Relaxed structures from a DFT study of W on Ru's site at the coherent twin boundary on (111) in Ru (Fm-3m)

They can include metastable forms and reference structures, such as a clean host or a free molecule. Learned potentials proposed many of the starting structures, and made any amorphous part.

A guest at one site (Ru191W), relaxed in r2SCAN:
192
Lattice="8.0305 -4.6364 0 0 9.2729 0 0 0 34.8831" pbc="T T T"
Ru 4.015 -2.318 0.041
Ru 6.687 -2.309 0.041
W 0 0 0.041
Ru 2.688 0 0.041
Ru 5.354 0 0.041
Ru 1.344 2.328 0.041
Ru 4.015 2.318 0.041
Ru 6.687 2.309 0.041
Ru 0 4.636 0.041
Ru 2.677 4.636 0.041
Ru 5.343 4.636 0.041
Ru 1.344 6.945 0.041
Ru 5.358 -3.094 2.231
Ru 1.344 -0.776 2.247
Ru 4.014 -0.776 2.236
Ru 6.695 -0.772 2.236
Ru 2.672 1.543 2.231
Ru 5.352 1.548 2.236
Ru 0 1.552 2.247
Ru 1.335 3.864 2.236
Ru 4.016 3.861 2.236
Ru 6.686 3.86 2.247
Ru 0 6.187 2.231
Ru 2.679 6.184 2.236
Ru 6.695 -3.865 4.406
Ru 2.683 -1.549 4.407
Ru 5.355 -1.545 4.403
Ru 1.336 0.771 4.406
Ru 4.015 0.772 4.403
Ru 6.691 0.773 4.403
Ru 0 3.098 4.407
Ru 2.676 3.092 4.403
Ru 5.347 3.087 4.407
Ru 1.34 5.41 4.403
Ru 4.015 5.408 4.403
Ru 0 7.73 4.406
Ru 4.013 -2.317 6.624
Ru 6.691 -2.317 6.631
Ru 0 0 6.63
Ru 2.678 0 6.631
Ru 5.354 0 6.626
Ru 1.339 2.319 6.631
Ru 4.018 2.32 6.624
Ru 6.692 2.317 6.631
Ru 0 4.633 6.624
Ru 2.677 4.636 6.626
Ru 5.353 4.637 6.631
Ru 1.339 6.954 6.631
Ru 5.354 -3.091 8.768
Ru 1.339 -0.773 8.767
Ru 4.016 -0.773 8.764
Ru 6.692 -0.772 8.764
Ru 0 1.546 8.767
Ru 2.677 1.545 8.768
Ru 5.353 1.545 8.764
Ru 1.339 3.864 8.764
Ru 4.015 3.864 8.764
Ru 6.692 3.864 8.767
Ru 0 6.182 8.768
Ru 2.677 6.181 8.764
Ru 4.015 -2.318 10.902
Ru 6.692 -2.318 10.902
Ru 0 0 10.904
Ru 2.677 0 10.902
Ru 5.354 0 10.902
Ru 1.339 2.318 10.902
Ru 4.016 2.318 10.902
Ru 6.692 2.318 10.902
Ru 0 4.636 10.902
Ru 2.677 4.636 10.902
Ru 5.354 4.637 10.902
Ru 1.338 6.955 10.902
Ru 6.692 -3.864 13.127
Ru 2.677 -1.545 13.128
Ru 5.353 -1.545 13.127
Ru 1.338 0.773 13.127
Ru 4.016 0.773 13.127
Ru 6.692 0.772 13.127
Ru 0 3.091 13.128
Ru 2.677 3.091 13.127
Ru 5.354 3.091 13.128
Ru 1.338 5.409 13.127
Ru 4.015 5.41 13.127
Ru 0 7.728 13.127
Ru 5.354 -3.091 15.292
Ru 1.338 -0.773 15.292
Ru 4.015 -0.773 15.292
Ru 6.692 -0.773 15.292
Ru 0 1.546 15.292
Ru 2.677 1.546 15.292
Ru 5.354 1.546 15.292
Ru 1.338 3.864 15.292
Ru 4.015 3.864 15.292
Ru 6.692 3.864 15.292
Ru 0 6.182 15.292
Ru 2.677 6.182 15.292
Ru 4.015 -2.318 17.482
Ru 6.692 -2.318 17.482
Ru 0 0 17.482
Ru 2.677 0 17.482
Ru 5.354 0 17.482
Ru 1.338 2.318 17.482
Ru 4.015 2.318 17.482
Ru 6.692 2.318 17.482
Ru 0 4.636 17.482
Ru 2.677 4.636 17.482
Ru 5.354 4.636 17.482
Ru 1.338 6.955 17.482
Ru 6.692 -3.864 19.672
Ru 2.677 -1.546 19.672
Ru 5.354 -1.546 19.673
Ru 1.338 0.773 19.672
Ru 4.015 0.773 19.673
Ru 6.692 0.773 19.673
Ru 0 3.091 19.672
Ru 2.677 3.091 19.673
Ru 5.354 3.091 19.672
Ru 1.338 5.409 19.673
Ru 4.015 5.409 19.673
Ru 0 7.727 19.672
Ru 5.354 -3.091 21.837
Ru 1.338 -0.773 21.838
Ru 4.016 -0.773 21.838
Ru 6.692 -0.772 21.838
Ru 0 1.545 21.838
Ru 2.677 1.545 21.837
Ru 5.353 1.545 21.838
Ru 1.338 3.864 21.838
Ru 4.015 3.863 21.838
Ru 6.692 3.864 21.838
Ru 0 6.182 21.837
Ru 2.677 6.182 21.838
Ru 4.016 -2.318 24.063
Ru 6.692 -2.318 24.062
Ru 0 0 24.061
Ru 2.677 0 24.062
Ru 5.354 0 24.063
Ru 1.338 2.318 24.062
Ru 4.015 2.318 24.063
Ru 6.692 2.318 24.062
Ru 0 4.637 24.063
Ru 2.677 4.636 24.063
Ru 5.354 4.636 24.062
Ru 1.339 6.955 24.062
Ru 6.692 -3.864 26.198
Ru 2.677 -1.545 26.197
Ru 5.353 -1.545 26.201
Ru 1.339 0.773 26.198
Ru 4.016 0.773 26.201
Ru 6.692 0.772 26.201
Ru 0 3.091 26.197
Ru 2.677 3.091 26.201
Ru 5.354 3.091 26.197
Ru 1.339 5.409 26.201
Ru 4.015 5.409 26.201
Ru 0 7.727 26.198
Ru 4.018 -2.32 28.341
Ru 6.692 -2.317 28.334
Ru 0 0 28.335
Ru 2.678 0 28.334
Ru 5.354 0 28.339
Ru 1.339 2.319 28.334
Ru 4.013 2.317 28.341
Ru 6.691 2.317 28.334
Ru 0 4.639 28.341
Ru 2.677 4.636 28.339
Ru 5.353 4.636 28.334
Ru 1.339 6.954 28.334
Ru 5.347 -3.087 30.557
Ru 1.336 -0.771 30.558
Ru 4.015 -0.772 30.562
Ru 6.691 -0.773 30.562
Ru 0 1.543 30.558
Ru 2.683 1.549 30.557
Ru 5.355 1.545 30.562
Ru 1.34 3.863 30.562
Ru 4.015 3.865 30.562
Ru 6.695 3.865 30.558
Ru 0 6.175 30.557
Ru 2.676 6.181 30.562
Ru 6.686 -3.86 32.718
Ru 2.672 -1.543 32.733
Ru 5.352 -1.548 32.729
Ru 1.344 0.776 32.718
Ru 4.014 0.776 32.729
Ru 6.695 0.772 32.729
Ru 0 3.086 32.733
Ru 2.679 3.089 32.729
Ru 5.358 3.094 32.733
Ru 1.335 5.408 32.729
Ru 4.016 5.412 32.729
Ru 0 7.721 32.718
